Relaxed surfaces of Er3Cu4Sn4 (Immm)

Miller indices refer to the conventional cell with roughly a = 4.5 Å, b = 6.9 Å, c = 14.6 Å. A slab's termination, or an adsorbate's site, needn't be the most stable one. Unless it was free, the lattice is the bulk crystal's, which may come from another functional.

A (011) slab (8 Cu, 6 Er and 8 Sn atoms), relaxed in RPBE:
22
Lattice="4.4929 0 0 2.2464 8.1913 0 0 0 26.3164" pbc="T T F"
Sn 2.245 1.869 7.789
Er 2.245 7.925 7.939
Cu 2.245 4.348 8.579
Sn 4.491 5.83 8.577
Er 4.492 2.849 9.847
Cu 2.245 0.082 9.915
Cu 2.245 6.151 10.241
Sn 4.491 0.204 11.541
Sn 2.245 4.015 11.782
Cu 2.245 1.447 12.136
Er 4.492 6.28 12.397
Er 4.494 2.764 13.919
Cu 2.248 7.597 14.18
Sn 2.248 5.028 14.535
Sn 2.248 0.648 14.775
Cu 2.248 2.893 16.075
Cu 4.494 0.77 16.402
Er 4.494 6.195 16.469
Sn 4.495 3.214 17.739
Cu 2.248 4.696 17.738
Er 2.248 1.118 18.378
Sn 2.248 7.175 18.527

A (011) slab with H added as an adsorbate (16 Cu, 12 Er, 1 H and 16 Sn atoms), relaxed in RPBE with the first 30 atoms held:
45
Lattice="2.2464 8.1913 0 -8.9857 0 0 0 0 26.3164" pbc="T T F"
Sn -6.741 1.869 6.539
Sn -2.248 1.869 6.539
Er -6.741 7.925 6.689
Er -2.248 7.925 6.689
Cu -6.741 4.348 7.329
Cu -2.248 4.348 7.329
Sn -4.495 5.83 7.327
Sn -0.002 5.83 7.327
Er -4.494 2.849 8.597
Er -0.001 2.849 8.597
Cu -6.741 0.082 8.665
Cu -2.248 0.082 8.665
Cu -6.741 6.151 8.991
Cu -2.248 6.151 8.991
Sn -4.495 0.204 10.291
Sn -0.002 0.204 10.291
Sn -6.741 4.015 10.532
Sn -2.248 4.015 10.532
Cu -6.741 1.447 10.886
Cu -2.248 1.447 10.886
Er -4.494 6.28 11.147
Er -0.001 6.28 11.147
Er -4.492 2.764 12.669
Er 0.001 2.764 12.669
Cu -6.737 7.597 12.93
Cu -2.245 7.597 12.93
Sn -6.738 5.028 13.285
Sn -2.245 5.028 13.285
Sn -6.737 0.648 13.525
Sn -2.245 0.648 13.525
Cu -6.743 2.893 14.824
Cu -2.255 2.898 14.829
Cu -4.47 0.736 15.177
Cu 0 0.748 15.158
Er -4.484 6.204 15.227
Er -0.015 6.179 15.164
Sn -4.506 3.211 16.505
Sn 0.008 3.21 16.48
Cu -6.739 4.708 16.455
Cu -2.245 4.676 16.505
Er -6.746 1.099 17.103
Er -2.255 1.157 17.132
H -4.224 7.198 17.15
Sn -6.841 7.172 17.284
Sn -2.132 7.141 17.375

A (011) slab with H added as an adsorbate (16 Cu, 12 Er, 1 H and 16 Sn atoms), relaxed in RPBE with the first 30 atoms held:
45
Lattice="2.2464 8.1913 0 -8.9857 0 0 0 0 26.3164" pbc="T T F"
Sn -6.741 1.869 6.539
Sn -2.248 1.869 6.539
Er -6.741 7.925 6.689
Er -2.248 7.925 6.689
Cu -6.741 4.348 7.329
Cu -2.248 4.348 7.329
Sn -4.495 5.83 7.327
Sn -0.002 5.83 7.327
Er -4.494 2.849 8.597
Er -0.001 2.849 8.597
Cu -6.741 0.082 8.665
Cu -2.248 0.082 8.665
Cu -6.741 6.151 8.991
Cu -2.248 6.151 8.991
Sn -4.495 0.204 10.291
Sn -0.002 0.204 10.291
Sn -6.741 4.015 10.532
Sn -2.248 4.015 10.532
Cu -6.741 1.447 10.886
Cu -2.248 1.447 10.886
Er -4.494 6.28 11.147
Er -0.001 6.28 11.147
Er -4.492 2.764 12.669
Er 0.001 2.764 12.669
Cu -6.737 7.597 12.93
Cu -2.245 7.597 12.93
Sn -6.738 5.028 13.285
Sn -2.245 5.028 13.285
Sn -6.737 0.648 13.525
Sn -2.245 0.648 13.525
Cu -6.694 2.902 14.838
Cu -2.339 2.892 14.849
Cu -4.47 0.933 15.132
Cu -0.013 0.756 15.153
Er -4.549 6.156 15.217
Er 0.052 6.176 15.153
Sn -0.023 3.217 16.456
Cu -6.762 4.676 16.528
Cu -2.25 4.662 16.526
Sn -4.51 3.231 16.663
Sn -2.268 7.206 17.038
Er -6.828 1.153 17.111
Er -2.245 1.109 17.163
Sn -6.767 7.17 17.275
H -1.495 8.03 18.489

A (011) slab (16 Cu, 12 Er and 16 Sn atoms), relaxed in RPBE with the first 30 atoms held:
44
Lattice="2.2464 8.1913 0 -8.9857 0 0 0 0 26.3164" pbc="T T F"
Sn -6.741 1.869 6.539
Sn -2.248 1.869 6.539
Er -6.741 7.925 6.689
Er -2.248 7.925 6.689
Cu -6.741 4.348 7.329
Cu -2.248 4.348 7.329
Sn -4.495 5.83 7.327
Sn -0.002 5.83 7.327
Er -4.494 2.849 8.597
Er -0.001 2.849 8.597
Cu -6.741 0.082 8.665
Cu -2.248 0.082 8.665
Cu -6.741 6.151 8.991
Cu -2.248 6.151 8.991
Sn -4.495 0.204 10.291
Sn -0.002 0.204 10.291
Sn -6.741 4.015 10.532
Sn -2.248 4.015 10.532
Cu -6.741 1.447 10.886
Cu -2.248 1.447 10.886
Er -4.494 6.28 11.147
Er -0.001 6.28 11.147
Er -4.492 2.764 12.669
Er 0.001 2.764 12.669
Cu -6.737 7.597 12.93
Cu -2.245 7.597 12.93
Sn -6.738 5.028 13.285
Sn -2.245 5.028 13.285
Sn -6.737 0.648 13.525
Sn -2.245 0.648 13.525
Cu -6.743 2.887 14.822
Cu -2.253 2.892 14.822
Cu -4.493 0.758 15.149
Cu 0.004 0.761 15.148
Er -4.492 6.201 15.206
Er -0.005 6.198 15.205
Sn -4.494 3.2 16.461
Sn -0.002 3.202 16.457
Cu -6.739 4.698 16.457
Cu -2.248 4.695 16.474
Er -6.743 1.11 17.141
Er -2.249 1.105 17.127
Sn -6.739 7.172 17.265
Sn -2.249 7.173 17.27
